Computed properties of Al6S2OSe6 (Imm2)

This crystal was modelled from Al2SSe2 (Imm2; itself a constructed crystal) by replacing 33.3% of the S by O in an ordered pattern.

Method
The geometry is from HSE06 (VASP, 520 eV cutoff) under symmetry constraints. Values from r2SCAN (VASP) and the machine-learned potential MACE-MPA-0 follow a separate relaxation.

Computing times, on virtual CPUs of a shared Intel Xeon server
Method | k-points | One run
HSE06 (VASP) | 3×3×3 | 16 min on 16 CPUs
r2SCAN (VASP) | 5×5×5 | 6 min on 4 CPUs
LAK (VASP) | 5×5×5 | 9.2 min on 2 CPUs
LMBJ (VASP) | 5×5×5 | 6.7 min on 2 CPUs
DD-r2SCANH (VASP) | 3×3×3 | 4.4 min on 16 CPUs
MACE-MPA-0 | n/a | under 1 s on 1 CPU
One run is the wall time to compute the 15-atom cell from scratch, at fixed geometry with those k-points, plus any analysis of its bands, orbitals and charges, which differs between methods. One run of DD-r2SCANH (VASP) leaves out the run for its permittivity. Semilocal runs correct the energies, forces and stresses of HSE06 (VASP) for a coarse k-mesh, and a single run's time leaves them out.

The formation energy's elemental references include the S8 molecule. The HSE06 k-mesh is coarse, which can put its gap about 0.05 eV off.

Structure
The crystal is orthorhombic (Imm2). Its primitive cell in fractional coordinates:
a, b, c = 5.626, 8.5, 8.5 Å; α, β, γ = 97.38°, 109.33°, 70.67°
Al 0.0054 0.1417 0.1417
Al 0.3405 0.8253 0.4926
Al 0.6732 0.4926 0.8253
Al 0.6732 0.1747 0.5074
Al 0.0054 0.8583 0.8583
Al 0.3405 0.5074 0.1747
O 0.1093 0 0
S 0.5629 0.667 0.333
S 0.897 0.333 0.667
Se 0.2422 0.323 0.323
Se 0.5737 0.0064 0.6707
Se 0.9094 0.6707 0.0064
Se 0.9094 0.9936 0.3293
Se 0.2422 0.677 0.677
Se 0.5737 0.3293 0.9936

Stability
At 0 K, MACE-MPA-0 finds no imaginary vibration in a supercell of 30 atoms.

Properties
Property | HSE06 | r2SCAN | MACE-MPA-0
Band gap (eV) | 3.84 | 3.36 | n/a
Formation energy (eV/atom) | −1.229 | −1.269 | −1.107
Volume per atom (Å³) | 24.13 | 23.93 | 24.43
Bulk modulus (GPa) | n/a | n/a | 32
Harmonic-mean hole mass (m_e) | n/a | 1.98 | n/a

In HSE06 the gap is indirect; the valence edge is mainly S p and Se p.